Relaxed surfaces of VTiW2 (Fm-3m)

Miller indices refer to the conventional cell with roughly a = 6.2 Å. A slab's termination, or an adsorbate's site, needn't be the most stable one. Unless it was free, the lattice is the bulk crystal's, which may come from another functional.

A (110) slab (7 Ti, 7 V and 14 W atoms), relaxed in r2SCAN:
28
Lattice="4.4022 0 0 0 6.2256 0 0 0 27.9465" pbc="T T F"
Ti 0 3.113 7.336
W 2.201 1.53 7.45
W 2.201 4.696 7.45
V 0 0 7.559
Ti 2.201 0 9.61
W 0 1.564 9.557
V 2.201 3.113 9.552
W 0 4.661 9.557
V 0 0 11.785
W 2.201 1.561 11.777
Ti 0 3.113 11.763
W 2.201 4.665 11.777
Ti 2.201 0 13.973
W 0 1.556 13.973
V 2.201 3.113 13.973
W 0 4.67 13.973
V 0 0 16.162
W 2.201 1.561 16.17
Ti 0 3.113 16.184
W 2.201 4.665 16.17
Ti 2.201 0 18.337
W 0 1.564 18.389
V 2.201 3.113 18.395
W 0 4.661 18.389
V 0 0 20.388
W 2.201 1.53 20.496
W 2.201 4.696 20.496
Ti 0 3.113 20.61

A (111) slab (8 Ti, 8 V and 16 W atoms), relaxed in r2SCAN:
32
Lattice="4.4022 0 0 0 7.6248 0 0 0 29.1174" pbc="T T F"
Ti 0 2.56 7.569
W 2.201 1.178 8.44
W 0 5.141 8.506
V 2.201 3.727 9.248
V 0 0.084 9.273
W 2.201 6.306 9.86
W 0 2.574 10.088
Ti 2.201 1.257 11.003
Ti 0 5.095 10.976
W 2.201 3.837 11.867
W 0 7.611 11.872
V 0 2.54 12.764
V 2.201 6.357 12.763
W 2.201 1.269 13.682
W 0 5.087 13.667
Ti 2.201 3.814 14.558
Ti 0 7.623 14.559
W 0 2.543 15.435
W 2.201 6.35 15.45
V 2.201 1.272 16.353
V 0 5.08 16.354
W 2.201 3.826 17.245
W 0 7.6 17.25
Ti 0 2.556 18.114
Ti 2.201 6.342 18.141
W 2.201 1.239 19.03
W 0 5.131 19.257
V 2.201 3.728 19.844
V 0 0.085 19.869
W 2.201 6.297 20.612
W 0 2.634 20.678
Ti 2.201 1.252 21.548

A (331) slab (16 Ti, 16 V and 32 W atoms), relaxed in r2SCAN:
64
Lattice="4.4022 0 0 0 19.1885 0 0 0 26.166" pbc="T T F"
Ti 0 2.978 7.516
W 2.201 1.361 7.902
W 0 11.001 8.093
V 2.201 9.439 8.267
V 0 19.181 8.31
W 0 8.079 8.494
W 2.201 17.62 8.542
Ti 2.201 6.467 8.683
Ti 0 16.131 8.766
W 0 5.059 9.185
W 2.201 14.624 9.165
V 2.201 3.503 9.51
V 0 13.201 9.603
W 2.201 11.664 9.696
W 0 2.012 9.902
Ti 2.201 0.496 10.303
Ti 0 10.092 10.322
W 2.201 8.554 10.57
W 0 18.151 10.625
V 0 7.055 10.911
V 2.201 16.639 10.96
W 2.201 5.534 11.247
W 0 15.151 11.295
Ti 0 4.025 11.642
Ti 2.201 13.625 11.663
W 2.201 2.522 12.04
W 0 12.133 12.01
V 0 0.996 12.406
V 2.201 10.626 12.401
W 0 9.083 12.737
W 2.201 18.668 12.777
Ti 2.201 7.572 13.047
Ti 0 17.171 13.119
W 0 6.076 13.389
W 2.201 15.66 13.429
V 2.201 4.559 13.76
V 0 14.117 13.765
W 0 3.032 14.126
W 2.201 12.61 14.156
Ti 2.201 1.529 14.524
Ti 0 11.119 14.503
W 0 0.021 14.919
W 2.201 9.592 14.871
V 0 8.105 15.206
V 2.201 17.688 15.255
W 2.201 6.592 15.541
W 0 16.189 15.596
Ti 2.201 14.652 15.844
Ti 0 5.059 15.863
W 2.201 3.542 16.264
W 0 13.079 16.47
V 2.201 11.542 16.563
V 0 2.051 16.656
W 2.201 0.495 16.981
W 0 10.119 17.001
Ti 2.201 8.613 17.4
Ti 0 18.277 17.483
W 0 7.123 17.624
W 2.201 16.664 17.672
V 2.201 5.563 17.856
V 0 15.304 17.899
W 2.201 13.742 18.073
W 0 4.194 18.264
Ti 2.201 2.577 18.649

A (210) slab (16 Ti, 16 V and 32 W atoms), relaxed in r2SCAN:
64
Lattice="6.2256 0 0 0 13.9208 0 0 0 25.8767" pbc="T T F"
Ti 3.113 13.906 7.515
V 0 13.772 7.689
W 1.544 11.88 8.12
W 4.682 11.88 8.12
W 1.488 5.246 8.341
W 4.738 5.246 8.341
Ti 3.113 9.797 8.623
Ti 0 2.933 8.672
V 0 9.852 8.834
V 3.113 2.98 8.897
W 1.523 7.683 9.358
W 4.702 7.683 9.358
W 1.554 0.72 9.452
W 4.671 0.72 9.452
Ti 0 12.542 10.238
V 3.113 12.536 10.183
V 0 5.608 10.256
Ti 3.113 5.652 10.261
W 1.562 3.504 10.799
W 4.664 3.504 10.799
W 1.568 10.442 10.817
W 4.657 10.442 10.817
Ti 3.113 1.403 11.539
Ti 0 8.372 11.503
V 3.113 8.396 11.503
V 0 1.399 11.551
W 1.552 6.301 12.315
W 4.673 6.301 12.315
W 1.563 13.224 12.278
W 4.662 13.224 12.278
Ti 0 4.176 12.944
V 3.113 4.181 12.943
V 0 11.132 12.934
Ti 3.113 11.137 12.933
W 1.549 2.089 13.599
W 4.676 2.089 13.599
W 1.561 9.012 13.562
W 4.665 9.012 13.562
Ti 0 13.91 14.338
V 3.113 13.914 14.325
V 0 6.917 14.373
Ti 3.113 6.941 14.373
W 1.544 4.871 15.06
W 4.681 4.871 15.06
W 1.551 11.809 15.078
W 4.675 11.809 15.078
Ti 3.113 2.771 15.639
Ti 0 9.661 15.616
V 3.113 9.705 15.62
V 0 2.777 15.694
W 1.558 0.672 16.425
W 4.667 0.672 16.425
W 1.589 7.63 16.518
W 4.636 7.63 16.518
V 3.113 5.461 17.043
V 0 12.333 16.98
Ti 3.113 12.38 17.204
Ti 0 5.516 17.253
W 1.625 10.067 17.535
W 4.6 10.067 17.535
W 1.569 3.433 17.757
W 4.657 3.433 17.757
V 3.113 1.541 18.187
Ti 0 1.407 18.362

A (221) slab (10 Ti, 10 V and 20 W atoms), relaxed in r2SCAN:
40
Lattice="4.4022 0 0 0 13.2065 0 0 0 25.116" pbc="T T F"
W 2.201 1.354 7.75
Ti 2.201 6.596 8.063
V 0 13.045 8.062
W 2.201 11.736 8.454
W 0 5.007 8.554
Ti 0 10.155 8.822
V 2.201 3.734 9.057
W 0 2.178 9.255
W 2.201 8.843 9.496
V 0 7.327 9.981
Ti 2.201 0.705 10.068
W 2.201 5.893 10.502
W 0 12.42 10.474
Ti 0 4.391 11.019
V 2.201 10.974 10.981
W 2.201 2.93 11.524
W 0 9.518 11.511
V 0 1.47 12.068
Ti 2.201 8.088 12.065
W 0 6.633 12.548
W 2.201 13.176 12.568
V 2.201 5.133 13.048
Ti 0 11.722 13.051
W 0 3.674 13.592
W 2.201 10.292 13.605
Ti 2.201 2.212 14.097
V 0 8.836 14.135
W 0 0.71 14.614
W 2.201 7.389 14.642
Ti 0 5.898 15.048
V 2.201 12.483 15.135
W 0 10.966 15.62
W 2.201 4.425 15.861
V 0 2.869 16.059
Ti 2.201 9.655 16.294
W 2.201 1.596 16.562
W 0 8.074 16.662
Ti 0 0.007 17.052
V 2.201 6.764 17.053
W 0 5.249 17.365

A (211) slab (9 Ti, 9 V and 18 W atoms), relaxed in r2SCAN:
36
Lattice="4.4022 0 0 0 10.783 0 0 0 24.9063" pbc="T T F"
Ti 2.201 5.844 7.269
W 2.201 8.299 7.536
V 2.201 0.13 7.617
W 2.201 3.117 7.685
W 0 4.541 8.537
Ti 0 1.835 8.601
W 0 9.869 8.598
V 0 7.238 8.692
W 2.201 0.945 9.865
W 2.201 6.341 9.878
Ti 2.201 9.011 9.927
V 2.201 3.666 9.987
V 0 0.033 11.202
W 0 2.722 11.187
Ti 0 5.413 11.163
W 0 8.121 11.209
W 2.201 9.875 12.445
Ti 2.201 1.797 12.453
W 2.201 4.502 12.461
V 2.201 7.189 12.453
W 0 0.873 13.72
V 0 3.562 13.704
W 0 6.257 13.698
Ti 0 8.964 13.744
V 2.201 10.712 14.919
W 2.201 2.65 15.041
Ti 2.201 5.366 14.979
W 2.201 8.036 15.028
V 0 7.139 16.214
Ti 0 1.759 16.305
W 0 4.508 16.309
W 0 9.836 16.369
W 2.201 0.477 17.222
V 2.201 3.464 17.289
W 2.201 6.079 17.371
Ti 2.201 8.534 17.637
